Relaxed structures from a DFT study of these cases:
- HfCl4 adsorbed on a full inhibitor layer of CF3COOH (bound by CF3COOH + OH* → C2O2F3* + H2O; 4.2 per nm²) on amorphous HfO2 with 6.7 OH per nm²
- the reaction [C2F3O2]* + HfCl4 → Cl* + [C2F3O2]HfCl3* at a full inhibitor layer of CF3COOH (bound by CF3COOH + OH* → C2O2F3* + H2O; 4.2 per nm²) on amorphous HfO2 with 6.7 OH per nm²
- the reaction O-H* + HfCl4 → O-HfCl3* + HCl at a full inhibitor layer of CF3COOH (bound by CF3COOH + OH* → C2O2F3* + H2O; 4.2 per nm²) on amorphous HfO2 with 6.7 OH per nm²
- the reaction HfCl4 → HfCl3* + Cl* at a full inhibitor layer of CF3COOH (bound by CF3COOH + OH* → C2O2F3* + H2O; 4.2 per nm²) on amorphous HfO2 with 6.7 OH per nm²
- HfCl4 adsorbed on a full inhibitor layer of CF3COOH (bound by CF3COOH + OH* → C2O2F3* + H2O; 4.2 per nm²), less one molecule per cell, on amorphous HfO2 with 6.7 OH per nm²
- the reaction [C2F3O2]* + HfCl4 → Cl* + [C2F3O2]HfCl3* at a full inhibitor layer of CF3COOH (bound by CF3COOH + OH* → C2O2F3* + H2O; 4.2 per nm²), less one molecule per cell, on amorphous HfO2 with 6.7 OH per nm²
- the reaction O-H* + HfCl4 → O-HfCl3* + HCl at a full inhibitor layer of CF3COOH (bound by CF3COOH + OH* → C2O2F3* + H2O; 4.2 per nm²), less one molecule per cell, on amorphous HfO2 with 6.7 OH per nm²

They can include metastable forms and reference structures, such as a clean host or a free molecule. Learned potentials proposed many of the starting structures, and made any amorphous part.

A slab (C10Cl4F15H9Hf29O68), relaxed in r2SCAN+rVV10 with the first 49 atoms held:
135
Lattice="11.0452 0 0 -0.3012 10.8186 0 0 0 30" pbc="T T F"
H 3.936 6.808 6
O 4.147 7.473 6.655
H 0.503 1.544 7.021
H 2.618 3.776 7.005
O 1.034 0.885 7.479
O 1.971 3.436 7.627
H 6.892 8.544 7.691
O 1.544 9.102 7.87
O 9.528 8.735 8.066
Hf 3.057 7.979 8.209
H 4.377 10.627 8.22
O 2.018 6.307 8.3
O 4.565 9.685 8.312
O 6.901 8.257 8.61
Hf -0.088 9.996 8.559
O 10.165 4.413 8.75
Hf 2.333 1.742 8.914
O 4.261 1.958 8.916
Hf 1.026 4.792 8.981
H 6.879 6.044 8.958
O 9.872 0.572 9.287
O 6.962 5.309 9.578
O 7.571 2.533 9.751
Hf 8.725 8.243 9.782
O 1.72 0.124 9.932
Hf 5.617 9.168 10.042
O 1.548 3.061 10.13
Hf 8.717 4.309 10.109
O 3.958 7.954 10.117
Hf 5.618 2.347 10.356
O 9.403 6.454 10.389
O 10.53 9.066 10.431
O 5.564 0.263 10.567
Hf 8.797 1.012 10.78
O 7.66 9.826 10.836
O 0.983 5.385 10.872
O 5.046 4.194 10.951
O 6.887 7.56 10.973
O 9.74 2.813 11.216
Hf 6.206 5.764 11.69
O 1.466 8.172 11.661
Hf 0.733 10.249 11.7
Hf -0.152 6.857 11.828
Hf 0.517 3.438 11.92
O 7.726 4.499 11.956
O 4.279 2.079 12.061
O 6.846 1.814 12.203
Hf 3.387 7.977 12.179
O 5.192 9.052 12.168
O 10.002 0.196 12.224
O 1.043 1.492 12.359
O 4.171 6.132 12.356
O 10.266 5.05 12.569
O 2.828 10.178 12.582
Hf 5.19 0.315 12.694
Hf 4.016 3.963 12.762
O 9.373 8.112 12.777
Hf 7.349 8.706 12.793
O 2.065 4.103 13.224
O 6.79 6.848 13.461
Hf 7.445 3.165 13.574
O 5.779 4.368 13.575
O 6.653 10.449 13.647
O 0.42 9.906 13.684
O 0.39 6.858 13.905
Hf 10.758 1.058 13.977
O -0.046 3.136 14.067
O 8.819 1.739 14.175
O 2.898 8.082 14.216
Hf 10.31 5.118 14.54
O 4.348 0.264 14.649
O 3.832 3.084 14.744
Hf 10.09 8.604 14.722
Hf 2.239 10.032 14.652
O 8.343 4.693 14.78
O 7.886 8.639 14.912
O 6.442 1.976 15.008
H 5.738 4.981 15.01
O 1.641 1.159 15.077
Hf 1.807 3.209 15.119
Hf 7.92 0.291 15.301
Hf 7.544 6.596 15.326
O 9.565 10.512 15.256
Hf 1.761 6.928 15.498
O 9.555 6.778 15.597
O 0.908 4.978 15.709
O 0.823 8.706 15.796
O 5.953 5.401 15.912
O 3.406 5.864 15.865
Hf 4.717 1.763 15.961
O 10.639 2.364 16.509
O 3.103 9.433 16.658
O 6.253 0.187 16.882
O 8.484 1.821 16.895
O 2.953 3.221 17.011
C 9.538 2.488 17.061
Hf 4.369 4.944 17.199
O 5.49 3.146 17.388
H 6.455 3.217 17.377
O 7.275 7.156 17.423
O 7.853 10.066 17.42
O 3.65 0.652 17.542
C 3.148 10.234 17.609
O 1.441 6.861 17.673
H 2.556 2.888 17.832
C 6.791 10.583 17.758
F 8.175 4.255 17.901
F 10.316 4.537 18.045
C 9.359 3.614 18.115
C 6.669 6.745 18.428
O 5.573 6.13 18.48
C 1.888 6.225 18.634
O 2.928 5.51 18.691
C 2.859 9.628 19.001
F 3.47 8.438 19.122
F 1.541 9.44 19.125
C 6.477 10.762 19.253
F 9.326 3.118 19.352
F 5.976 0.988 19.462
F 5.854 9.652 19.693
F -0.022 7.02 19.823
C 7.354 6.976 19.804
F 8.177 8.017 19.768
F 7.89 0.111 19.953
Cl 1.639 2.137 19.953
C 1.097 6.324 19.963
F 3.266 10.408 19.998
F 8.07 5.88 20.11
F 0.778 5.092 20.395
Cl 4.958 3.811 20.735
F 6.451 7.16 20.765
F 1.853 6.903 20.904
Hf 3.12 2.757 21.639
Cl 3.844 0.92 22.804
Cl 2.115 4.138 23.169

A slab (C10Cl4F15H9Hf29O68), relaxed in r2SCAN+rVV10 with the first 49 atoms held:
135
Lattice="11.0452 0 0 -0.3012 10.8186 0 0 0 30" pbc="T T F"
H 3.936 6.808 6
O 4.147 7.473 6.655
H 0.503 1.544 7.021
H 2.618 3.776 7.005
O 1.034 0.885 7.479
O 1.971 3.436 7.627
H 6.892 8.544 7.691
O 1.544 9.102 7.87
O 9.528 8.735 8.066
Hf 3.057 7.979 8.209
H 4.377 10.627 8.22
O 2.018 6.307 8.3
O 4.565 9.685 8.312
O 6.901 8.257 8.61
Hf -0.088 9.996 8.559
O 10.165 4.413 8.75
Hf 2.333 1.742 8.914
O 4.261 1.958 8.916
Hf 1.026 4.792 8.981
H 6.879 6.044 8.958
O 9.872 0.572 9.287
O 6.962 5.309 9.578
O 7.571 2.533 9.751
Hf 8.725 8.243 9.782
O 1.72 0.124 9.932
Hf 5.617 9.168 10.042
O 1.548 3.061 10.13
Hf 8.717 4.309 10.109
O 3.958 7.954 10.117
Hf 5.618 2.347 10.356
O 9.403 6.454 10.389
O 10.53 9.066 10.431
O 5.564 0.263 10.567
Hf 8.797 1.012 10.78
O 7.66 9.826 10.836
O 0.983 5.385 10.872
O 5.046 4.194 10.951
O 6.887 7.56 10.973
O 9.74 2.813 11.216
Hf 6.206 5.764 11.69
O 1.466 8.172 11.661
Hf 0.733 10.249 11.7
Hf -0.152 6.857 11.828
Hf 0.517 3.438 11.92
O 7.726 4.499 11.956
O 4.279 2.079 12.061
O 6.846 1.814 12.203
Hf 3.387 7.977 12.179
O 5.192 9.052 12.168
O 10.002 0.195 12.228
O 1.043 1.492 12.364
O 4.173 6.133 12.358
O 10.264 5.049 12.571
O 2.825 10.173 12.581
Hf 5.188 0.314 12.692
Hf 4.017 3.964 12.759
O 9.373 8.113 12.779
Hf 7.349 8.709 12.789
O 2.067 4.104 13.221
O 6.792 6.852 13.457
Hf 7.452 3.162 13.572
O 5.783 4.368 13.572
O 6.651 10.45 13.641
O 0.423 9.909 13.688
O 0.397 6.854 13.902
Hf 10.76 1.058 13.986
O -0.044 3.137 14.064
O 8.82 1.731 14.174
O 2.906 8.088 14.228
Hf 10.312 5.116 14.542
O 4.341 0.261 14.641
O 3.834 3.09 14.742
Hf 10.095 8.605 14.721
Hf 2.239 10.023 14.658
O 8.346 4.688 14.789
O 7.882 8.65 14.919
O 6.445 1.975 14.997
H 5.747 4.98 14.989
O 1.642 1.163 15.089
Hf 1.811 3.211 15.114
Hf 7.922 0.277 15.299
Hf 7.55 6.597 15.317
O 9.568 10.509 15.271
Hf 1.762 6.918 15.504
O 9.557 6.782 15.585
O 0.916 4.976 15.701
O 0.822 8.697 15.795
Hf 4.724 1.763 15.942
O 5.964 5.396 15.896
O 3.421 5.884 15.867
O 10.606 2.343 16.484
O 3.036 9.508 16.74
O 6.203 0.141 16.81
O 8.457 1.789 16.89
C 9.509 2.46 17.047
O 2.939 3.286 17.016
Hf 4.4 4.948 17.189
O 5.484 3.122 17.393
H 6.45 3.176 17.422
O 7.309 7.117 17.415
O 3.589 0.758 17.539
O 7.784 10.056 17.476
C 2.958 10.369 17.636
O 1.413 6.824 17.679
C 6.669 10.498 17.731
H 2.606 2.901 17.837
F 10.087 4.662 17.795
C 9.378 3.574 18.118
F 8.09 3.977 18.253
C 6.759 6.67 18.439
O 5.704 5.994 18.523
C 1.946 6.242 18.63
O 3.068 5.665 18.668
F 0.976 9.91 18.789
C 2.299 9.95 18.972
C 6.139 10.525 19.172
F 9.793 3.131 19.304
F 5.225 9.547 19.313
F 5.83 0.88 19.421
F 2.709 8.737 19.365
F 8.415 7.87 19.657
C 7.453 6.97 19.797
F 2.564 10.814 19.95
C 1.166 6.165 19.964
F 0.083 6.931 19.951
F 7.098 10.348 20.06
F 0.786 4.889 20.158
F 7.988 5.84 20.279
Cl 3.733 3.11 20.438
F 6.559 7.418 20.683
F 1.941 6.524 20.989
Cl 7.389 2.862 21.503
Hf 5.211 2.392 22.072
Cl 4.962 0.157 22.563
Cl 4.722 3.576 23.973

A slab (C10F15H9Hf28O68), relaxed in r2SCAN+rVV10 with the first 49 atoms held:
130
Lattice="11.0452 0 0 -0.3012 10.8186 0 0 0 27.5" pbc="T T F"
H 3.936 6.808 6
O 4.147 7.473 6.655
H 0.503 1.544 7.021
H 2.618 3.776 7.005
O 1.034 0.885 7.479
O 1.971 3.436 7.627
H 6.892 8.544 7.691
O 1.544 9.102 7.869
O 9.528 8.735 8.066
Hf 3.057 7.979 8.209
H 4.377 10.627 8.22
O 2.018 6.307 8.3
O 4.565 9.685 8.312
O 6.901 8.257 8.61
Hf -0.088 9.996 8.559
O 10.165 4.413 8.75
Hf 2.333 1.742 8.914
O 4.261 1.958 8.916
Hf 1.026 4.792 8.981
H 6.879 6.044 8.958
O 9.872 0.572 9.287
O 6.962 5.309 9.578
O 7.571 2.533 9.751
Hf 8.725 8.243 9.782
O 1.72 0.124 9.932
Hf 5.617 9.168 10.042
O 1.548 3.061 10.13
Hf 8.717 4.309 10.109
O 3.958 7.954 10.117
Hf 5.618 2.347 10.356
O 9.403 6.454 10.389
O 10.53 9.066 10.431
O 5.564 0.263 10.567
Hf 8.797 1.012 10.78
O 7.66 9.826 10.836
O 0.983 5.385 10.872
O 5.046 4.194 10.951
O 6.887 7.56 10.973
O 9.74 2.813 11.215
Hf 6.206 5.764 11.69
O 1.466 8.172 11.661
Hf 0.733 10.249 11.7
Hf -0.152 6.857 11.828
Hf 0.517 3.438 11.92
O 7.726 4.499 11.956
O 4.279 2.079 12.061
O 6.846 1.814 12.203
Hf 3.387 7.977 12.179
O 5.192 9.052 12.168
O 10.003 0.195 12.228
O 1.042 1.491 12.357
O 4.172 6.132 12.354
O 10.265 5.052 12.567
O 2.834 10.173 12.585
Hf 5.19 0.313 12.689
Hf 4.018 3.965 12.761
O 9.375 8.11 12.778
Hf 7.351 8.711 12.788
O 2.069 4.105 13.229
O 6.784 6.856 13.455
Hf 7.453 3.165 13.57
O 5.783 4.37 13.569
O 6.654 10.454 13.642
O 0.428 9.903 13.688
O 0.394 6.847 13.912
Hf 10.769 1.06 13.99
O -0.042 3.143 14.052
O 8.823 1.74 14.166
O 2.89 8.072 14.222
Hf 10.301 5.118 14.542
O 4.365 0.257 14.649
Hf 10.092 8.606 14.72
Hf 2.251 10.022 14.654
O 3.847 3.099 14.756
O 8.335 4.705 14.761
O 7.882 8.646 14.908
O 1.688 1.157 15.045
O 6.456 1.986 15.02
H 5.756 4.971 14.974
Hf 1.809 3.209 15.114
Hf 7.92 0.297 15.293
Hf 7.543 6.605 15.314
O 9.561 10.506 15.251
Hf 1.744 6.918 15.514
O 9.551 6.786 15.589
O 0.877 4.956 15.741
O 3.389 5.841 15.827
O 0.821 8.7 15.808
O 5.96 5.391 15.885
Hf 4.72 1.755 15.955
O 10.717 2.186 16.373
O 3.1 9.443 16.681
O 6.261 0.198 16.877
O 8.552 1.837 16.897
C 9.683 2.361 17.041
O 2.956 3.213 17.007
Hf 4.38 4.927 17.148
O 5.499 3.131 17.407
H 6.465 3.175 17.384
O 7.253 7.156 17.404
O 7.862 10.086 17.425
O 3.634 0.675 17.536
C 3.108 10.262 17.62
F 9.371 4.617 17.653
O 1.45 6.812 17.708
H 2.566 2.886 17.827
C 6.787 10.579 17.758
C 9.767 3.422 18.163
C 6.667 6.714 18.409
O 5.585 6.077 18.463
F -0.026 3.571 18.609
C 1.914 6.139 18.638
O 2.994 5.487 18.666
F 1.397 9.531 19.041
C 2.724 9.707 19.01
F 8.977 3.141 19.195
F 3.315 8.521 19.215
C 6.425 10.701 19.247
F 5.958 0.945 19.475
F 5.739 9.595 19.603
F 10.847 6.278 19.727
F 8.235 7.914 19.745
C 7.367 6.911 19.779
C 1.103 6.118 19.962
F 3.062 10.528 19.997
F 7.513 10.783 19.997
F 8.029 5.775 20.057
F 1.283 4.968 20.614
F 6.483 7.127 20.748
F 1.514 7.113 20.758

A slab (C10F15H9Hf28O68), relaxed in r2SCAN+rVV10 with the first 49 atoms held:
130
Lattice="11.0452 0 0 -0.3012 10.8186 0 0 0 27.5" pbc="T T F"
H 3.936 6.808 6
O 4.147 7.473 6.655
H 0.503 1.544 7.021
H 2.618 3.776 7.005
O 1.034 0.885 7.479
O 1.971 3.436 7.627
H 6.892 8.544 7.691
O 1.544 9.102 7.869
O 9.528 8.735 8.066
Hf 3.057 7.979 8.209
H 4.377 10.627 8.22
O 2.018 6.307 8.3
O 4.565 9.685 8.312
O 6.901 8.257 8.61
Hf -0.088 9.996 8.559
O 10.165 4.413 8.75
Hf 2.333 1.742 8.914
O 4.261 1.958 8.916
Hf 1.026 4.792 8.981
H 6.879 6.044 8.958
O 9.872 0.572 9.287
O 6.962 5.309 9.578
O 7.571 2.533 9.751
Hf 8.725 8.243 9.782
O 1.72 0.124 9.932
Hf 5.617 9.168 10.042
O 1.548 3.061 10.13
Hf 8.717 4.309 10.109
O 3.958 7.954 10.117
Hf 5.618 2.347 10.356
O 9.403 6.454 10.389
O 10.53 9.066 10.431
O 5.564 0.263 10.567
Hf 8.797 1.012 10.78
O 7.66 9.826 10.836
O 0.983 5.385 10.872
O 5.046 4.194 10.951
O 6.887 7.56 10.973
O 9.74 2.813 11.215
Hf 6.206 5.764 11.69
O 1.466 8.172 11.661
Hf 0.733 10.249 11.7
Hf -0.152 6.857 11.828
Hf 0.517 3.438 11.92
O 7.726 4.499 11.956
O 4.279 2.079 12.061
O 6.846 1.814 12.203
Hf 3.387 7.977 12.179
O 5.192 9.052 12.168
O 10.001 0.195 12.225
O 1.042 1.491 12.361
O 4.172 6.133 12.356
O 10.267 5.05 12.569
O 2.827 10.176 12.582
Hf 5.189 0.314 12.694
Hf 4.017 3.964 12.76
O 9.374 8.112 12.779
Hf 7.35 8.708 12.792
O 2.067 4.102 13.219
O 6.791 6.851 13.46
Hf 7.449 3.163 13.574
O 5.782 4.37 13.57
O 6.65 10.448 13.646
O 0.421 9.905 13.687
O 0.392 6.858 13.907
Hf 10.757 1.057 13.98
O -0.046 3.136 14.063
O 8.818 1.736 14.176
O 2.895 8.084 14.221
Hf 10.312 5.118 14.54
O 4.343 0.261 14.647
O 3.837 3.091 14.745
Hf 10.092 8.605 14.724
Hf 2.239 10.025 14.657
O 8.347 4.691 14.78
O 7.887 8.643 14.913
O 6.438 1.977 15.001
H 5.751 4.979 14.978
O 1.64 1.162 15.079
Hf 1.808 3.21 15.109
Hf 7.918 0.287 15.303
Hf 7.549 6.599 15.323
O 9.564 10.512 15.262
Hf 1.758 6.924 15.508
O 9.558 6.779 15.597
O 0.911 4.975 15.706
O 3.411 5.867 15.841
O 0.821 8.703 15.804
O 5.963 5.393 15.888
Hf 4.715 1.757 15.956
O 10.618 2.361 16.5
O 3.084 9.449 16.695
O 6.225 0.178 16.858
O 8.463 1.82 16.89
C 9.516 2.491 17.048
O 2.947 3.231 17.001
Hf 4.388 4.938 17.163
O 5.48 3.129 17.401
H 6.446 3.189 17.407
O 7.268 7.153 17.413
O 7.822 10.077 17.434
O 3.604 0.687 17.534
C 3.073 10.275 17.626
O 1.453 6.822 17.693
H 2.571 2.888 17.821
C 6.744 10.571 17.751
F 8.128 4.224 17.928
F 10.26 4.585 17.955
C 9.342 3.628 18.09
C 6.686 6.719 18.424
O 5.617 6.06 18.483
C 1.92 6.166 18.632
O 3.002 5.513 18.669
F 1.331 9.57 19.029
C 2.659 9.739 19.017
C 6.369 10.718 19.235
F 9.393 3.153 19.333
F 3.234 8.551 19.256
F 5.904 0.97 19.439
F 5.672 9.622 19.603
F 8.169 8.039 19.739
F -0.046 6.755 19.847
C 7.369 6.982 19.795
C 1.115 6.123 19.954
F 2.986 10.574 19.997
F 7.449 10.811 19.994
F 8.106 5.906 20.114
F 0.88 4.844 20.29
F 6.464 7.165 20.752
F 1.822 6.686 20.939

A slab (C10F15H9Hf28O68), relaxed in r2SCAN+rVV10 with the first 49 atoms held:
130
Lattice="11.0452 0 0 -0.3012 10.8186 0 0 0 27.5" pbc="T T F"
H 3.936 6.808 6
O 4.147 7.473 6.655
H 0.503 1.544 7.021
H 2.618 3.776 7.005
O 1.034 0.885 7.479
O 1.971 3.436 7.627
H 6.892 8.544 7.691
O 1.544 9.102 7.869
O 9.528 8.735 8.066
Hf 3.057 7.979 8.209
H 4.377 10.627 8.22
O 2.018 6.307 8.3
O 4.565 9.685 8.312
O 6.901 8.257 8.61
Hf -0.088 9.996 8.559
O 10.165 4.413 8.75
Hf 2.333 1.742 8.914
O 4.261 1.958 8.916
Hf 1.026 4.792 8.981
H 6.879 6.044 8.958
O 9.872 0.572 9.287
O 6.962 5.309 9.578
O 7.571 2.533 9.751
Hf 8.725 8.243 9.782
O 1.72 0.124 9.932
Hf 5.617 9.168 10.042
O 1.548 3.061 10.13
Hf 8.717 4.309 10.109
O 3.958 7.954 10.117
Hf 5.618 2.347 10.356
O 9.403 6.454 10.389
O 10.53 9.066 10.431
O 5.564 0.263 10.567
Hf 8.797 1.012 10.78
O 7.66 9.826 10.836
O 0.983 5.385 10.872
O 5.046 4.194 10.951
O 6.887 7.56 10.973
O 9.74 2.813 11.215
Hf 6.206 5.764 11.69
O 1.466 8.172 11.661
Hf 0.733 10.249 11.7
Hf -0.152 6.857 11.828
Hf 0.517 3.438 11.92
O 7.726 4.499 11.956
O 4.279 2.079 12.061
O 6.846 1.814 12.203
Hf 3.387 7.977 12.179
O 5.192 9.052 12.168
O 10.002 0.194 12.225
O 1.042 1.491 12.36
O 4.172 6.133 12.356
O 10.267 5.05 12.568
O 2.827 10.176 12.583
Hf 5.189 0.314 12.694
Hf 4.017 3.964 12.76
O 9.374 8.111 12.778
Hf 7.35 8.708 12.791
O 2.067 4.102 13.221
O 6.791 6.851 13.459
Hf 7.449 3.163 13.574
O 5.781 4.37 13.57
O 6.651 10.448 13.646
O 0.422 9.905 13.686
O 0.391 6.858 13.908
Hf 10.757 1.057 13.979
O -0.047 3.137 14.063
O 8.818 1.737 14.175
O 2.894 8.083 14.221
Hf 10.31 5.118 14.54
O 4.344 0.259 14.649
O 3.837 3.09 14.748
Hf 10.092 8.605 14.724
Hf 2.238 10.025 14.657
O 8.346 4.693 14.779
O 7.887 8.644 14.912
O 6.439 1.975 15.003
H 5.752 4.977 14.977
O 1.64 1.162 15.077
Hf 1.807 3.211 15.112
Hf 7.918 0.286 15.302
Hf 7.548 6.6 15.323
O 9.565 10.513 15.261
Hf 1.758 6.924 15.508
O 9.557 6.779 15.598
O 0.908 4.975 15.709
O 3.408 5.862 15.838
O 0.82 8.704 15.804
O 5.963 5.393 15.888
Hf 4.716 1.756 15.957
O 10.623 2.361 16.503
O 3.088 9.442 16.689
O 6.232 0.177 16.865
O 8.467 1.822 16.889
O 2.948 3.228 17.004
C 9.52 2.49 17.051
Hf 4.388 4.936 17.161
O 5.483 3.13 17.4
H 6.449 3.192 17.404
O 7.261 7.159 17.41
O 7.832 10.075 17.43
O 3.609 0.677 17.536
C 3.09 10.263 17.625
O 1.458 6.826 17.694
H 2.569 2.889 17.824
C 6.76 10.577 17.754
F 8.144 4.242 17.907
F 10.282 4.565 17.99
C 9.344 3.624 18.096
C 6.683 6.721 18.422
O 5.615 6.062 18.483
C 1.924 6.169 18.633
O 3.001 5.509 18.669
C 2.716 9.708 19.02
F 1.393 9.511 19.063
F 3.321 8.528 19.23
C 6.407 10.743 19.241
F 9.355 3.141 19.337
F 5.931 0.988 19.441
F 5.735 9.645 19.642
F 8.175 8.035 19.736
F -0.048 6.753 19.841
C 7.37 6.981 19.791
F 7.802 0.046 19.977
C 1.122 6.14 19.958
F 3.05 10.538 20.002
F 8.103 5.901 20.108
F 0.908 4.867 20.324
F 6.468 7.167 20.751
F 1.824 6.737 20.927

A slab (C10Cl3F15H8Hf29O68), relaxed in r2SCAN+rVV10 with the first 49 atoms held:
133
Lattice="11.0452 0 0 -0.3012 10.8186 0 0 0 30" pbc="T T F"
H 3.936 6.808 6
O 4.147 7.473 6.655
H 0.503 1.544 7.021
H 2.618 3.776 7.005
O 1.034 0.885 7.479
O 1.971 3.436 7.627
H 6.892 8.544 7.691
O 1.544 9.102 7.87
O 9.528 8.735 8.066
Hf 3.057 7.979 8.209
H 4.377 10.627 8.22
O 2.018 6.307 8.3
O 4.565 9.685 8.312
O 6.901 8.257 8.61
Hf -0.088 9.996 8.559
O 10.165 4.413 8.75
Hf 2.333 1.742 8.914
O 4.261 1.958 8.916
Hf 1.026 4.792 8.981
H 6.879 6.044 8.958
O 9.872 0.572 9.287
O 6.962 5.309 9.578
O 7.571 2.533 9.751
Hf 8.725 8.243 9.782
O 1.72 0.124 9.932
Hf 5.617 9.168 10.042
O 1.548 3.061 10.13
Hf 8.717 4.309 10.109
O 3.958 7.954 10.117
Hf 5.618 2.347 10.356
O 9.403 6.454 10.389
O 10.53 9.066 10.431
O 5.564 0.263 10.567
Hf 8.797 1.012 10.78
O 7.66 9.826 10.836
O 0.983 5.385 10.872
O 5.046 4.194 10.951
O 6.887 7.56 10.973
O 9.74 2.813 11.216
Hf 6.206 5.764 11.69
O 1.466 8.172 11.661
Hf 0.733 10.249 11.7
Hf -0.152 6.857 11.828
Hf 0.517 3.438 11.92
O 7.726 4.499 11.956
O 4.279 2.079 12.061
O 6.846 1.814 12.203
Hf 3.387 7.977 12.179
O 5.192 9.052 12.168
O 9.989 0.207 12.234
O 1.027 1.496 12.358
O 4.168 6.148 12.352
O 10.281 5.069 12.596
O 2.798 10.2 12.576
Hf 5.171 0.314 12.691
Hf 4.001 3.963 12.719
O 9.376 8.115 12.8
Hf 7.335 8.69 12.822
O 2.058 4.155 13.199
O 5.77 4.371 13.546
O 6.775 6.826 13.48
Hf 7.433 3.168 13.575
O 0.396 9.901 13.688
O 6.632 10.443 13.672
O 0.414 6.893 13.93
Hf 10.734 1.074 13.993
O -0.036 3.146 14.071
O 8.785 1.732 14.209
O 2.957 8.146 14.245
O 3.838 2.917 14.507
Hf 10.375 5.114 14.567
Hf 2.189 10.087 14.649
O 4.331 0.231 14.654
Hf 10.086 8.577 14.73
O 8.388 4.673 14.769
O 7.889 8.574 14.924
O 1.598 1.18 15.03
H 5.741 4.824 15.027
O 6.419 2.057 15.081
Hf 1.9 3.208 15.083
Hf 7.903 0.283 15.329
Hf 7.55 6.493 15.344
O 9.535 10.479 15.264
Hf 1.835 6.954 15.509
O 9.566 6.76 15.603
O 1.031 4.994 15.685
O 0.966 8.765 15.827
Hf 4.667 1.766 15.932
O 5.991 5.136 15.961
O 3.542 6.073 16.004
O 10.562 2.281 16.433
O 6.079 0.058 16.705
O 3.224 3.258 16.781
O 3.17 0.338 17.05
O 8.465 1.638 16.954
C 9.491 2.366 17.041
Hf 4.342 4.879 17.228
O 7.546 9.791 17.416
O 7.398 6.869 17.462
C 6.361 10.073 17.514
F 10.017 4.615 17.645
O 1.459 6.89 17.683
F 0.147 10.719 17.654
H 6.417 2.67 17.833
O 5.444 2.648 17.874
F 4.703 8.455 17.855
C 9.338 3.527 18.048
C 2.663 0.646 18.15
F 8.037 3.891 18.133
C 6.887 6.376 18.494
C 5.429 9.375 18.514
O 5.816 5.741 18.584
C 1.947 6.281 18.644
C 1.06 10.762 18.613
O 3.025 5.625 18.693
O 3.165 1.445 18.979
F 1.394 9.509 18.963
F 4.535 10.259 19.036
F 9.768 3.189 19.257
F 6.051 8.803 19.517
F 0.845 0.559 19.669
C 7.676 6.592 19.826
F 8.42 7.69 19.763
F 0.047 6.997 19.889
Cl 7.201 1.286 20.024
Hf 4.941 1.904 19.959
C 1.177 6.31 19.985
F 8.489 5.551 20.052
F 0.889 5.056 20.356
Cl 4.699 3.998 20.856
F 6.838 6.685 20.856
F 1.945 6.867 20.928
Cl 4.25 0.635 21.79

A slab (C10Cl4F15H9Hf29O68), relaxed in r2SCAN+rVV10 with the first 49 atoms held:
135
Lattice="11.0452 0 0 -0.3012 10.8186 0 0 0 30" pbc="T T F"
H 3.936 6.808 6
O 4.147 7.473 6.655
H 0.503 1.544 7.021
H 2.618 3.776 7.005
O 1.034 0.885 7.479
O 1.971 3.436 7.627
H 6.892 8.544 7.691
O 1.544 9.102 7.87
O 9.528 8.735 8.066
Hf 3.057 7.979 8.209
H 4.377 10.627 8.22
O 2.018 6.307 8.3
O 4.565 9.685 8.312
O 6.901 8.257 8.61
Hf -0.088 9.996 8.559
O 10.165 4.413 8.75
Hf 2.333 1.742 8.914
O 4.261 1.958 8.916
Hf 1.026 4.792 8.981
H 6.879 6.044 8.958
O 9.872 0.572 9.287
O 6.962 5.309 9.578
O 7.571 2.533 9.751
Hf 8.725 8.243 9.782
O 1.72 0.124 9.932
Hf 5.617 9.168 10.042
O 1.548 3.061 10.13
Hf 8.717 4.309 10.109
O 3.958 7.954 10.117
Hf 5.618 2.347 10.356
O 9.403 6.454 10.389
O 10.53 9.066 10.431
O 5.564 0.263 10.567
Hf 8.797 1.012 10.78
O 7.66 9.826 10.836
O 0.983 5.385 10.872
O 5.046 4.194 10.951
O 6.887 7.56 10.973
O 9.74 2.813 11.216
Hf 6.206 5.764 11.69
O 1.466 8.172 11.661
Hf 0.733 10.249 11.7
Hf -0.152 6.857 11.828
Hf 0.517 3.438 11.92
O 7.726 4.499 11.956
O 4.279 2.079 12.061
O 6.846 1.814 12.203
Hf 3.387 7.977 12.179
O 5.192 9.052 12.168
O 9.985 0.197 12.233
O 1.023 1.491 12.344
O 4.165 6.137 12.356
O 10.266 5.065 12.577
O 2.799 10.175 12.582
Hf 5.191 0.306 12.681
Hf 4.023 3.957 12.751
O 9.39 8.113 12.791
Hf 7.344 8.684 12.818
O 2.074 4.132 13.207
O 6.778 6.824 13.47
Hf 7.432 3.176 13.572
O 5.774 4.374 13.575
O 0.407 9.907 13.689
O 6.641 10.435 13.671
O 0.441 6.862 13.911
Hf 10.726 1.069 13.981
O -0.044 3.148 14.031
O 8.785 1.742 14.197
O 2.991 8.119 14.277
Hf 10.345 5.116 14.548
O 4.34 0.261 14.601
O 3.842 3.007 14.675
Hf 10.108 8.585 14.723
Hf 2.193 10.077 14.665
O 8.366 4.678 14.782
O 7.906 8.565 14.906
O 1.588 1.191 14.999
O 6.422 2.036 15.068
Hf 1.834 3.216 15.068
H 5.664 4.949 15.095
Hf 7.904 0.296 15.329
Hf 7.574 6.522 15.349
O 9.539 10.484 15.262
Hf 1.847 6.901 15.491
O 9.592 6.767 15.569
O 0.951 4.97 15.702
O 0.953 8.729 15.793
Hf 4.697 1.719 15.941
O 5.957 5.283 15.998
O 3.435 5.785 15.986
O 10.557 2.309 16.358
O 6.049 0.057 16.693
O 3.132 0.14 16.847
O 8.48 1.659 16.938
O 3.019 3.164 16.923
C 9.518 2.367 17.026
F 5.26 7.982 17.124
O 7.542 9.766 17.277
Hf 4.438 4.969 17.392
C 6.337 9.977 17.393
O 7.684 6.684 17.488
H 6.447 3.008 17.622
O 5.48 2.944 17.705
F 10.018 4.595 17.689
O 1.564 6.995 17.67
H 2.617 2.99 17.789
C 2.947 0.41 18.062
C 9.441 3.46 18.114
C 5.454 8.938 18.09
F 0.731 1.006 18.328
F 8.151 3.749 18.391
F 4.251 9.356 18.45
F 0.844 9.695 18.363
C 7.146 6.266 18.536
O 6.063 5.65 18.64
O 3.531 6.471 18.624
C 2.336 6.874 18.634
C 1.601 0.06 18.735
O 3.767 1.065 18.726
F 6.027 8.398 19.143
F 10.035 3.082 19.24
Cl 6.861 0.62 19.706
Cl 3.331 3.879 19.712
F 8.594 7.745 19.694
C 7.929 6.6 19.846
C 1.808 7.295 20.032
F 0.5 7.515 20.015
F 1.69 0.117 20.052
Hf 5.098 2.153 20.067
F 8.825 5.64 20.113
F 2.437 8.423 20.403
F 2.071 6.358 20.939
F 7.107 6.714 20.881
Cl 6.449 3.688 21.153
Cl 4.112 1.155 21.899
